Relaxed structures from a DFT study of F on O's site in amorphous In-Ga-Zn oxide (In:Ga:Zn = 1:4:1)

They can include metastable forms and reference structures, such as a clean host or a free molecule. Learned potentials proposed many of the starting structures, and made any amorphous part.

A periodic cell (FGa48In12O101Zn12, charge +1), relaxed in r2SCAN:
174
Lattice="13.0809 0 0 0 13.0809 0 0 0 13.0809" pbc="T T T"
O 5.481 1.386 0.054
O 4.414 8.357 0.087
Ga 1.226 10.97 0.214
O 9.088 1.896 0.612
O 9.332 8.488 0.597
O 2.139 12.557 0.558
O 12.844 1.72 0.781
O 1.555 7.05 0.864
O 3.454 3.627 0.972
Ga 4.986 4.643 1.04
O 4.668 11.179 1.229
O 7.915 12.798 1.227
O 9.328 5.136 1.372
O 11.876 8.567 1.361
Zn 6.561 11.397 1.384
O 6.522 3.814 1.457
O 12.473 5.782 1.495
Ga 11.331 12.148 1.503
In 6.819 1.688 1.572
O 13.029 11.561 1.624
Ga 4.981 7.92 1.744
O 1.86 9.876 1.659
O 6.783 8.279 1.821
Ga 0.191 7.458 2.031
Ga 10.239 9.087 2.105
Ga 10.972 5.053 2.224
O 4.67 6.124 2.156
Ga 9.896 2 2.297
Ga 1.838 12.982 2.306
O 3.282 1.139 2.424
Ga 3.459 10.452 2.376
O 10.289 10.868 2.378
Ga 12.899 2.297 2.489
Ga 2.927 2.908 2.539
O 11.251 3.226 2.521
O 10.58 0.362 2.588
Zn 7.885 4.466 2.606
O 1.209 3.394 2.927
Zn 8.927 12.19 2.868
Zn 0.334 10.168 2.978
O 8.342 2.521 3.093
O 4.246 8.947 3.147
O 0.49 0.712 3.294
O 6.046 0.793 3.286
O 7.306 10.828 3.28
Ga 7.463 8.958 3.357
O 9.228 8.463 3.499
O 2.994 11.912 3.45
Ga 3.733 5.695 3.689
O 0.234 8.295 3.657
Ga 4.372 0.18 3.784
O 1.982 6.144 3.813
O 3.851 3.824 3.885
O 10.87 5.823 3.926
O 7.807 5.567 4.136
Zn 1.162 4.486 4.512
Zn 9.253 6.806 4.479
Zn 7.405 1.649 4.585
O 13.055 11.162 4.631
O 8.411 12.927 4.724
Ga 13.073 12.984 4.877
Ga 1.174 7.459 5.024
O 6.64 8.581 4.965
Ga 7.053 11.589 4.963
O 12.538 3.529 5.139
O 4.632 6.463 5.083
In 4.519 8.588 5.203
O 3.919 1.217 5.279
O 6.343 3.134 5.255
O 5.36 12.161 5.257
O 11.531 0.744 5.401
Ga 11.798 5.192 5.35
Ga 4.525 2.929 5.527
Ga 7.208 4.7 5.577
Ga 9.801 0.505 5.841
O 2.544 8.393 5.801
O 0.454 5.923 5.856
O 9.038 2.096 6.241
Ga 0.258 10.342 6.238
O 1.011 0.629 6.271
O 8.983 7.508 6.298
O 7.747 10.615 6.415
Ga 7.6 8.739 6.549
O 3.546 4.171 6.571
F 8.851 4.626 6.553
Ga 4.888 0.235 6.694
O 0.14 8.571 6.693
In 12.757 2.211 6.752
Ga 4.491 5.751 6.764
O 1.758 11.162 6.885
O 6.291 5.397 6.984
O 11.323 5.684 7.032
O 4.81 9.655 6.995
O 9.662 12.566 7.379
O 4.895 1.993 7.494
O 12.072 10.861 7.497
Ga 10.064 6.863 7.646
Ga 3.404 10.661 7.55
Ga 9.196 3.114 7.739
Zn 1.945 8.24 7.698
O 6.711 0 7.752
O 0.713 3.759 7.779
Ga 0.107 5.512 7.819
Ga 8.063 11.787 7.837
O 3.732 12.448 7.797
Ga 1.854 12.885 7.764
O 4.032 6.873 8.086
O 11.963 0.948 8.163
O 6.948 8.151 8.169
Ga 11.312 12.304 8.196
In 2.749 3.219 8.261
Zn 12.153 9.109 8.367
Ga 6.393 1.696 8.524
O 7.614 3.063 8.621
O 1.501 6.574 8.602
O 10.396 8.407 8.601
O 2.005 1.408 8.746
In 7.233 6.146 8.652
O 9.217 5.855 8.921
O 10.521 3.27 8.997
In 5.006 8.685 8.96
O 2.835 9.553 8.954
O 8.511 10.731 9.257
O 12.296 5.966 9.44
O 1.492 12.156 9.642
Ga 3.181 6.255 9.722
O 0.339 8.95 9.8
O 3.247 4.389 9.881
Ga 9.398 9.173 9.921
In 11.239 1.491 10.023
O 11.099 12.36 10.007
O 6.412 5.246 10.226
O 6.034 1.849 10.327
In 10.649 5.038 10.281
Ga 0.455 7.133 10.272
O 5.362 10.172 10.313
Ga 1.488 10.366 10.332
Ga 1.639 0.788 10.469
Zn 7.08 3.48 10.544
O 4.587 7.325 10.531
In 7.221 10.715 10.914
O 0.017 1.572 10.96
O 8.045 8.711 11.062
O 2.055 6.708 11.176
O 10.722 9.656 11.156
O 9.582 1.337 11.254
Ga 11.46 11.333 11.449
Ga 5.694 6.305 11.536
O 7.552 12.676 11.538
Ga 5.917 0.51 11.57
O 2.731 1.667 11.665
O 4.545 12.399 11.653
O 11.324 3.577 11.846
O 8.463 4.097 11.767
O 9.972 6.377 11.763
O 0.13 11.001 11.799
In 3.072 3.703 11.91
O 12.657 6.964 11.927
O 2.423 9.967 11.947
Ga 9.687 2.853 12.266
In 4.523 10.379 12.28
Ga 12.955 2.727 12.391
O 1.03 4.176 12.38
O 4.658 5.066 12.375
In 11.019 8.048 12.486
Zn 2.617 7.982 12.574
Ga 8.954 0.121 12.67
O 7.084 6.687 12.743
Ga 8.646 5.658 12.779
O 6.779 10.169 12.914
O 10.56 12.204 12.866
Zn 3.668 0.486 13.03
Ga 0.55 5.82 12.995
Ga 7.608 8.514 13.033

A periodic cell (FGa48In12O101Zn12, charge +1), relaxed in HSE06:
174
Lattice="13.0809 0 0 0 13.0809 0 0 0 13.0809" pbc="T T T"
O 5.489 1.365 0.048
O 4.375 8.371 0.119
Ga 1.216 11.012 0.221
O 9.105 1.879 0.581
O 9.306 8.461 0.594
O 2.126 12.592 0.6
O 12.812 1.737 0.717
O 1.509 7.07 0.871
O 3.448 3.632 1.011
Ga 4.981 4.64 1.066
O 4.674 11.177 1.215
O 7.908 12.804 1.214
O 9.326 5.119 1.375
O 11.82 8.517 1.368
Zn 6.568 11.385 1.369
O 6.497 3.791 1.495
O 12.464 5.757 1.498
Ga 11.288 12.101 1.471
In 6.807 1.674 1.573
O 12.953 11.463 1.558
O 1.878 9.924 1.665
Ga 4.961 7.908 1.757
O 6.76 8.268 1.819
Ga 0.14 7.442 2.036
Ga 10.198 9.067 2.101
Ga 10.967 5.021 2.225
O 4.659 6.113 2.188
Ga 9.907 1.976 2.263
Ga 12.91 2.263 2.427
Ga 3.485 10.453 2.375
O 10.235 10.846 2.353
Ga 1.941 13.008 2.354
O 3.34 1.163 2.475
O 11.261 3.196 2.509
O 10.582 0.338 2.551
Ga 2.946 2.917 2.591
Zn 7.889 4.442 2.616
O 1.202 3.348 2.918
Zn 8.912 12.194 2.857
Zn 0.343 10.171 2.968
O 8.361 2.499 3.065
O 0.502 0.673 3.247
O 4.251 8.948 3.161
O 6.081 0.785 3.295
O 7.298 10.813 3.282
Ga 7.434 8.946 3.355
O 9.195 8.451 3.496
O 3.063 11.916 3.463
O 0.236 8.29 3.646
Ga 3.738 5.674 3.733
Ga 4.421 0.187 3.823
O 1.985 6.128 3.826
O 10.864 5.811 3.916
O 3.802 3.82 3.977
O 7.808 5.557 4.142
Zn 1.139 4.479 4.476
Zn 9.247 6.801 4.478
Zn 7.427 1.664 4.577
O 0.007 11.171 4.625
O 8.431 12.916 4.723
Ga 0 12.99 4.852
Ga 1.18 7.456 5.005
O 6.615 8.572 4.965
Ga 7.093 11.572 4.968
O 12.531 3.56 5.144
O 4.604 6.455 5.135
O 6.342 3.161 5.205
In 4.504 8.577 5.214
O 3.923 1.189 5.308
Ga 11.792 5.218 5.348
O 5.413 12.158 5.272
O 11.537 0.75 5.36
Ga 4.562 2.878 5.638
Ga 7.197 4.708 5.582
Ga 9.819 0.487 5.834
O 2.535 8.393 5.79
O 0.432 5.951 5.852
Ga 0.307 10.366 6.235
O 0.99 0.647 6.267
O 9.063 2.071 6.258
O 8.968 7.509 6.299
O 7.767 10.582 6.414
Ga 7.577 8.719 6.545
F 8.839 4.605 6.563
Ga 4.946 0.198 6.705
In 12.727 2.216 6.712
O 3.584 4.128 6.685
O 0.155 8.605 6.7
Ga 4.491 5.733 6.812
O 1.812 11.198 6.847
O 6.295 5.392 7.002
O 11.302 5.729 7.016
O 4.794 9.636 7.005
O 9.702 12.502 7.336
O 5.08 1.937 7.405
O 12.145 10.908 7.5
Ga 3.418 10.673 7.57
Ga 9.218 3.106 7.74
Ga 10.054 6.901 7.652
Zn 1.948 8.239 7.694
Ga 1.902 12.92 7.731
O 0.599 3.798 7.786
Ga 0.053 5.575 7.81
Ga 8.114 11.739 7.839
O 3.766 12.454 7.809
O 6.767 13.003 7.81
O 11.892 0.999 8.121
O 4.004 6.87 8.11
O 6.917 8.132 8.161
Ga 11.34 12.325 8.185
In 2.568 3.352 8.324
Zn 12.162 9.144 8.347
Ga 6.479 1.629 8.534
O 1.475 6.58 8.609
O 10.399 8.448 8.588
O 2.053 1.451 8.714
O 7.667 3.014 8.651
In 7.236 6.147 8.66
O 9.213 5.899 8.93
O 10.526 3.303 9.003
In 4.994 8.675 8.968
O 2.828 9.567 8.954
O 8.535 10.726 9.285
O 12.256 6.039 9.429
O 1.516 12.197 9.607
Ga 3.159 6.29 9.76
O 0.332 8.99 9.803
O 3.184 4.427 9.94
Ga 9.426 9.185 9.939
In 11.24 1.514 10.005
O 11.141 12.38 9.991
O 6.404 5.229 10.209
O 6.05 1.814 10.315
In 10.649 5.061 10.268
Ga 0.431 7.179 10.275
O 5.368 10.14 10.328
Ga 1.484 10.407 10.333
Ga 1.647 0.822 10.428
Zn 7.073 3.463 10.535
O 4.601 7.31 10.541
O 0.033 1.64 10.891
In 7.218 10.697 10.911
O 8.069 8.717 11.066
O 9.591 1.334 11.227
O 2.03 6.784 11.178
O 10.748 9.653 11.176
Ga 11.475 11.341 11.432
Ga 5.692 6.265 11.531
O 7.553 12.652 11.536
Ga 5.925 0.492 11.567
O 2.726 1.679 11.649
O 4.556 12.382 11.646
O 11.308 3.59 11.817
O 8.43 4.077 11.795
O 9.962 6.356 11.77
O 0.157 11.072 11.769
O 12.63 6.964 11.925
In 3.063 3.698 11.954
O 2.417 10.008 11.952
Ga 9.68 2.847 12.237
Ga 12.944 2.757 12.347
In 4.521 10.37 12.283
O 1.028 4.199 12.38
O 4.664 5.038 12.394
In 10.989 8.031 12.493
Zn 2.573 8.032 12.61
Ga 8.952 0.12 12.652
O 7.08 6.674 12.726
Ga 8.639 5.639 12.786
O 10.538 12.188 12.835
O 6.769 10.15 12.903
Zn 3.662 0.468 12.989
Ga 0.529 5.836 12.994
Ga 7.592 8.498 13.025

A periodic cell (Ga48In12O102Zn12), relaxed in r2SCAN:
174
Lattice="13.0809 0 0 0 13.0809 0 0 0 13.0809" pbc="T T T"
Ga 7.621 8.504 0.005
O 4.431 8.362 0.105
Ga 1.291 10.996 0.198
O 2.187 12.597 0.545
O 9.069 1.896 0.575
O 9.352 8.444 0.64
O 12.93 1.736 0.812
O 1.508 7.113 0.793
O 3.374 3.651 1.074
Ga 4.901 4.68 1.128
O 4.666 11.215 1.184
O 7.921 12.813 1.248
O 9.327 5.098 1.253
In 6.759 1.696 1.437
O 6.444 3.812 1.448
O 11.919 8.477 1.394
Zn 6.553 11.433 1.394
O 12.501 5.749 1.493
Ga 11.365 12.165 1.514
O 1.861 9.899 1.648
O 0.018 11.657 1.663
Ga 4.966 7.941 1.781
O 6.775 8.288 1.849
Ga 10.952 5.044 2.149
Ga 10.304 9.073 2.117
O 4.566 6.169 2.216
Ga 0.327 7.341 2.19
Ga 9.841 1.976 2.275
Ga 1.709 13.02 2.282
Ga 3.454 10.514 2.351
O 10.349 10.864 2.375
O 3.089 1.221 2.541
Ga 12.85 2.33 2.518
O 11.189 3.207 2.5
Zn 7.866 4.468 2.515
O 10.546 0.349 2.584
Ga 2.809 2.995 2.686
Zn 8.948 12.169 2.898
O 8.284 2.495 3.042
Zn 0.325 10.202 3
O 5.882 0.743 3.099
O 1.071 3.481 3.076
O 4.259 9.029 3.144
O 0.353 0.738 3.337
O 7.356 10.858 3.315
Ga 7.465 8.979 3.373
O 2.924 11.943 3.419
O 9.242 8.54 3.514
O 1.742 6.329 3.576
Ga 3.497 5.747 3.699
O 0.156 8.383 3.713
Ga 4.231 0.235 3.802
O 10.783 5.727 3.862
O 3.743 3.915 3.994
O 7.828 5.593 4.017
Zn 7.18 1.53 4.361
Zn 9.251 6.846 4.375
Zn 0.789 4.673 4.553
O 12.974 11.207 4.686
O 8.328 13.023 4.83
O 6.602 8.508 4.939
Ga 12.851 13.034 4.906
O 6.413 3.162 5.028
Ga 7.075 11.553 5.031
O 4.35 6.533 5.111
Ga 1.117 7.559 5.093
In 4.487 8.642 5.204
O 5.383 12.148 5.248
O 3.924 1.217 5.348
O 12.301 3.573 5.269
O 11.313 0.869 5.444
Ga 10.928 4.747 5.413
Ga 7.479 4.587 5.475
Ga 4.682 2.868 5.649
O 2.504 8.595 5.766
O 0.964 5.938 5.99
Ga 9.642 0.539 6.104
O 9.259 4.226 6.132
O 9.014 7.451 6.239
O 0.867 0.629 6.283
Ga 0.375 10.382 6.258
O 7.764 10.458 6.386
Ga 7.578 8.584 6.528
Ga 5.076 0.166 6.75
O 6.448 5.475 6.723
Ga 4.601 5.718 6.72
O 11.466 5.92 6.747
O 0.168 8.589 6.697
In 12.682 2.229 6.818
O 3.772 4.068 6.77
O 1.905 11.23 6.8
O 4.855 9.633 7.047
O 5.485 1.903 7.228
O 8.82 1.737 7.256
O 9.791 12.18 7.251
Ga 0.123 5.627 7.635
Ga 10.147 6.876 7.578
Ga 3.488 10.705 7.614
Zn 2.026 8.245 7.677
O 12.336 10.873 7.659
Ga 1.916 12.935 7.684
O 0.585 3.815 7.824
Ga 8.157 11.563 7.838
O 3.808 12.505 7.836
O 6.851 12.845 7.792
Ga 9.294 3.498 7.902
O 4.171 6.784 8.117
O 11.875 0.914 8.166
Ga 7.033 1.677 8.221
O 7.021 7.98 8.181
Ga 11.353 12.228 8.236
In 2.558 3.399 8.317
Zn 12.182 9.073 8.378
O 7.583 3.542 8.565
In 7.271 5.885 8.576
O 1.585 6.612 8.639
O 10.413 8.366 8.623
O 2.032 1.469 8.676
O 9.334 5.637 8.689
In 5.112 8.596 8.955
O 2.835 9.584 8.957
O 10.685 3.343 9.105
O 12.279 6.136 9.234
O 8.595 10.61 9.312
O 1.528 12.198 9.603
Ga 3.185 6.275 9.754
O 0.341 8.968 9.856
In 11.238 1.466 10.029
O 3.224 4.412 9.961
Ga 9.44 9.064 10
O 11.095 12.322 10.039
O 6.438 1.714 10.053
Ga 0.471 7.142 10.23
In 10.828 5.124 10.31
O 6.378 5.319 10.28
O 5.431 10.11 10.292
Ga 1.516 10.395 10.303
Ga 1.647 0.828 10.406
Zn 6.973 3.496 10.502
O 4.511 7.377 10.597
O 0.031 1.615 10.944
In 7.275 10.679 10.934
O 8.062 8.677 11.132
O 2.009 6.705 11.223
O 10.767 9.589 11.224
O 9.614 1.347 11.26
Ga 6.02 0.512 11.368
Ga 11.477 11.286 11.471
O 2.777 1.671 11.591
Ga 5.637 6.348 11.59
O 9.876 6.433 11.64
O 4.659 12.384 11.558
O 7.624 12.622 11.556
O 8.381 4.071 11.752
O 12.525 6.735 11.796
O 0.164 11.037 11.81
O 11.321 3.639 11.944
O 2.468 10.01 11.926
In 3.066 3.694 11.985
Ga 9.661 2.891 12.237
In 4.577 10.367 12.249
Ga 12.943 2.737 12.409
O 1.033 4.169 12.385
O 4.609 5.097 12.444
Zn 2.641 8.011 12.554
In 11.054 7.968 12.553
Ga 8.988 0.122 12.68
Ga 8.594 5.654 12.688
O 7.048 6.692 12.784
Zn 3.721 0.437 12.891
O 5.514 1.459 12.899
O 6.799 10.168 12.945
O 10.598 12.206 12.88
Ga 0.558 5.836 12.961

A periodic cell (FGa48In12O101Zn12, charge -1), relaxed in r2SCAN:
174
Lattice="13.0809 0 0 0 13.0809 0 0 0 13.0809" pbc="T T T"
Zn 3.751 0.447 0.035
O 5.537 1.369 0.044
O 4.387 8.396 0.067
Ga 1.245 10.902 0.157
O 2.053 12.562 0.269
O 9.337 8.473 0.541
O 9.025 1.907 0.653
O 1.488 7.068 0.835
O 3.562 3.565 0.872
Ga 5.007 4.674 1.007
O 0.094 1.69 1.054
O 4.608 11.263 1.159
O 11.87 8.607 1.295
O 7.896 12.78 1.254
O 6.538 3.85 1.436
O 9.359 5.2 1.389
Zn 6.511 11.416 1.372
O 12.404 5.854 1.539
Ga 11.283 12.1 1.523
In 6.809 1.72 1.599
O 13.054 11.732 1.603
Ga 1.234 0.301 1.709
Ga 4.932 7.93 1.72
O 1.844 9.941 1.673
O 6.743 8.267 1.8
Ga 0.163 7.518 2.042
O 4.52 6.142 2.097
Ga 10.214 9.055 2.068
O 3.025 1.077 2.268
Ga 9.871 1.992 2.32
Ga 10.963 5.047 2.335
Ga 2.826 2.897 2.376
O 11.239 3.207 2.406
Ga 3.461 10.56 2.401
O 10.293 10.825 2.425
O 10.527 0.335 2.564
O 1.207 3.666 2.606
Zn 7.908 4.493 2.571
Zn 8.9 12.158 2.881
Ga 12.912 2.472 2.96
Zn 0.461 10.29 3.036
O 8.329 2.542 3.13
O 4.181 8.955 3.087
O 5.895 0.896 3.273
Ga 7.41 8.948 3.347
O 7.259 10.826 3.273
O 0.48 0.748 3.371
O 9.18 8.437 3.45
Ga 3.587 5.717 3.649
Ga 4.22 0.205 3.75
O 3.783 3.844 3.723
O 0.194 8.35 3.668
O 3.179 11.781 3.686
O 7.666 5.667 4.022
O 1.847 6.183 3.969
O 10.802 5.704 4.062
Zn 0.976 4.56 4.428
Zn 9.195 6.792 4.476
Zn 7.398 1.664 4.645
O 13.072 11.169 4.675
O 8.393 12.915 4.694
O 12.899 3.138 4.755
O 6.521 8.653 4.934
Ga 0.054 12.999 4.927
O 4.552 6.473 5.011
Ga 7.029 11.601 4.97
In 4.401 8.609 5.146
O 6.271 3.168 5.176
Ga 0.957 7.483 5.155
O 3.866 1.274 5.287
Ga 4.446 2.998 5.289
O 5.423 12.284 5.337
O 11.515 0.667 5.415
Ga 7.116 4.75 5.458
Ga 9.779 0.497 5.838
O 2.466 8.335 5.831
Ga 11.34 5.414 5.857
O 0.157 5.859 6.011
O 8.919 2.017 6.274
F 8.752 4.644 6.338
O 8.767 7.519 6.259
Ga 0.259 10.353 6.283
O 0.974 0.596 6.388
O 7.714 10.628 6.422
O 3.614 4.155 6.516
Ga 7.462 8.777 6.54
Ga 4.891 0.302 6.727
In 12.667 2.281 6.669
Ga 4.478 5.768 6.709
O 0.09 8.559 6.668
O 11.176 3.83 6.834
O 6.279 5.476 6.896
O 4.786 9.612 6.976
O 1.756 11.122 6.974
O 9.696 12.49 7.342
Ga 10.186 6.933 7.363
O 4.941 1.986 7.611
Ga 9.495 3.243 7.607
Ga 3.438 10.669 7.571
O 12.11 10.857 7.571
O 0.976 3.6 7.695
Zn 1.962 8.242 7.733
O 6.767 0.026 7.8
Ga 0.406 5.3 7.843
Ga 8.077 11.796 7.839
O 3.734 12.455 7.798
Ga 1.836 12.87 7.846
O 4.066 6.866 8.066
O 11.939 0.995 8.188
In 3.006 3.03 8.219
O 6.956 8.163 8.207
Ga 11.337 12.342 8.192
Zn 12.093 9.085 8.398
Ga 6.585 1.769 8.465
O 7.787 3.161 8.482
In 7.415 6.124 8.47
O 10.32 8.421 8.51
O 1.606 6.521 8.594
O 9.407 5.803 8.671
O 2.082 1.34 8.882
In 5.03 8.642 8.964
O 2.857 9.535 8.972
O 10.392 3.189 9.346
O 12.361 5.849 9.257
O 8.49 10.738 9.266
Ga 3.263 6.198 9.704
O 0.367 8.839 9.739
O 1.487 12.098 9.726
O 3.325 4.333 9.831
Ga 9.328 9.132 9.861
O 11.142 12.334 10.017
In 11.328 1.457 10.109
O 6.633 5.3 10.133
In 10.677 5.046 10.233
Ga 0.488 7.016 10.223
O 6.249 1.9 10.294
O 5.35 10.165 10.293
Ga 1.48 10.288 10.312
Zn 7.347 3.524 10.409
O 4.636 7.276 10.529
Ga 1.708 0.723 10.595
In 7.199 10.736 10.916
O 2.093 6.651 11.137
O 8 8.72 11.051
O 10.702 9.589 11.071
O 0.064 1.453 11.16
O 9.706 1.271 11.392
Ga 5.817 6.25 11.447
Ga 11.419 11.265 11.44
Ga 5.963 0.569 11.522
O 7.576 12.676 11.547
O 4.605 12.431 11.611
O 2.81 1.664 11.725
O 9.96 6.401 11.664
O 8.567 4.085 11.804
O 12.623 6.8 11.841
O 0.052 10.788 11.83
In 3.12 3.705 11.866
O 2.417 9.913 11.923
O 11.443 3.542 12.124
In 4.504 10.402 12.243
Ga 9.773 2.832 12.332
O 4.737 5.072 12.316
O 1.076 4.145 12.437
In 11.055 8.028 12.431
Zn 2.644 7.9 12.534
Ga 13.047 2.649 12.581
Ga 8.945 0.104 12.718
O 7.126 6.667 12.732
Ga 8.706 5.662 12.778
O 6.761 10.168 12.92
O 10.522 12.097 12.889
Ga 7.593 8.507 13.015
Ga 0.482 5.751 13.063

A periodic cell (FGa48In12O101Zn12, charge -1), relaxed in HSE06:
174
Lattice="13.0809 0 0 0 13.0809 0 0 0 13.0809" pbc="T T T"
O 5.544 1.338 0.037
O 4.372 8.386 0.07
Ga 1.259 10.93 0.159
O 2.072 12.579 0.302
O 9.333 8.458 0.536
O 9.038 1.89 0.639
O 1.462 7.066 0.838
O 3.544 3.554 0.876
Ga 4.986 4.662 1.016
O 0.118 1.711 1.052
O 4.62 11.231 1.143
O 7.895 12.779 1.248
O 11.849 8.588 1.291
O 9.349 5.192 1.402
Zn 6.521 11.402 1.355
O 6.51 3.834 1.454
O 12.386 5.846 1.536
Ga 11.287 12.094 1.519
In 6.799 1.711 1.589
O 13.056 11.74 1.594
Ga 1.24 0.325 1.722
Ga 4.926 7.925 1.717
O 1.854 9.965 1.67
O 6.733 8.258 1.797
Ga 0.136 7.508 2.039
O 4.509 6.136 2.101
Ga 10.2 9.049 2.06
O 2.997 1.096 2.333
Ga 9.869 1.979 2.307
Ga 10.953 5.037 2.345
Ga 2.815 2.909 2.392
O 11.23 3.198 2.423
Ga 3.476 10.561 2.395
O 10.292 10.816 2.404
O 10.521 0.326 2.549
O 1.199 3.672 2.634
Zn 7.893 4.476 2.576
Zn 8.902 12.151 2.874
Ga 12.907 2.48 2.975
Zn 0.465 10.292 3.029
O 8.321 2.518 3.106
O 4.181 8.949 3.086
O 5.88 0.911 3.259
Ga 7.397 8.945 3.341
O 7.26 10.82 3.276
O 0.444 0.749 3.366
O 9.164 8.429 3.433
O 3.78 3.853 3.735
Ga 3.588 5.722 3.661
O 0.198 8.344 3.656
O 3.229 11.771 3.689
Ga 4.211 0.224 3.755
O 1.853 6.177 3.994
O 7.683 5.629 4.051
O 10.802 5.698 4.07
Zn 0.972 4.56 4.454
Zn 9.191 6.793 4.476
Zn 7.371 1.643 4.61
O -0.001 11.179 4.668
O 8.396 12.908 4.689
O 12.898 3.131 4.771
O 6.51 8.657 4.928
Ga 0.032 13.006 4.925
O 4.548 6.478 5.023
Ga 7.035 11.596 4.97
In 4.393 8.606 5.139
O 6.274 3.158 5.193
Ga 0.957 7.489 5.151
O 3.874 1.281 5.301
Ga 4.45 3.002 5.291
O 5.456 12.324 5.345
O 11.502 0.663 5.418
Ga 7.132 4.724 5.489
Ga 9.771 0.492 5.837
O 2.464 8.339 5.82
Ga 11.331 5.418 5.872
O 0.144 5.873 6.02
O 8.93 2.013 6.277
O 8.778 7.555 6.252
Ga 0.268 10.371 6.273
O 0.945 0.588 6.394
F 8.755 4.645 6.387
O 7.701 10.625 6.426
O 3.639 4.151 6.532
Ga 7.447 8.777 6.534
Ga 4.899 0.311 6.737
In 12.668 2.289 6.676
Ga 4.491 5.768 6.715
O 0.098 8.581 6.656
O 11.18 3.834 6.848
O 6.287 5.474 6.909
O 4.772 9.601 6.967
O 1.771 11.127 6.957
O 9.695 12.473 7.331
Ga 10.173 6.961 7.37
O 4.946 1.978 7.636
Ga 9.507 3.215 7.612
Ga 3.442 10.671 7.563
O 12.134 10.891 7.564
O 0.983 3.615 7.684
Zn 1.97 8.242 7.723
O 6.774 0.017 7.819
Ga 0.404 5.31 7.847
Ga 8.079 11.79 7.838
O 3.738 12.453 7.787
Ga 1.848 12.869 7.827
O 4.048 6.86 8.065
O 11.889 1.026 8.181
In 3.008 3.042 8.223
O 6.922 8.15 8.186
Ga 11.333 12.359 8.184
Zn 12.114 9.113 8.378
Ga 6.589 1.754 8.481
O 7.805 3.127 8.492
In 7.4 6.136 8.488
O 10.342 8.452 8.509
O 1.597 6.532 8.598
O 9.387 5.875 8.705
O 2.08 1.35 8.849
In 5.014 8.633 8.959
O 2.861 9.544 8.963
O 12.366 5.856 9.265
O 8.488 10.741 9.27
O 10.391 3.212 9.362
Ga 3.252 6.198 9.707
O 0.372 8.86 9.741
O 1.498 12.113 9.71
O 3.304 4.335 9.84
Ga 9.361 9.161 9.864
O 11.165 12.342 10.011
In 11.324 1.469 10.109
O 6.633 5.282 10.132
In 10.672 5.072 10.209
Ga 0.487 7.038 10.222
O 6.272 1.878 10.306
O 5.363 10.121 10.306
Ga 1.487 10.307 10.313
Zn 7.36 3.512 10.406
O 4.65 7.247 10.51
Ga 1.694 0.747 10.556
In 7.2 10.714 10.913
O 8.039 8.726 11.046
O 0.063 1.477 11.14
O 2.09 6.674 11.13
O 10.723 9.599 11.091
O 9.708 1.267 11.38
Ga 5.811 6.22 11.446
Ga 11.439 11.279 11.438
Ga 5.991 0.545 11.52
O 4.641 12.401 11.593
O 7.593 12.645 11.553
O 2.812 1.669 11.683
O 9.98 6.369 11.686
O 8.55 4.068 11.83
O 12.624 6.823 11.841
O 0.076 10.832 11.823
In 3.106 3.703 11.872
O 2.423 9.933 11.921
O 11.441 3.528 12.137
In 4.511 10.379 12.241
Ga 9.774 2.825 12.321
O 4.729 5.053 12.324
O 1.071 4.154 12.438
In 11.043 8.021 12.431
Zn 2.619 7.912 12.55
Ga 13.045 2.654 12.578
Ga 8.956 0.099 12.715
O 7.135 6.66 12.709
Ga 8.709 5.646 12.786
O 6.764 10.144 12.908
O 10.536 12.105 12.883
Zn 3.753 0.43 13.042
Ga 7.598 8.492 13.002
Ga 0.462 5.756 13.059
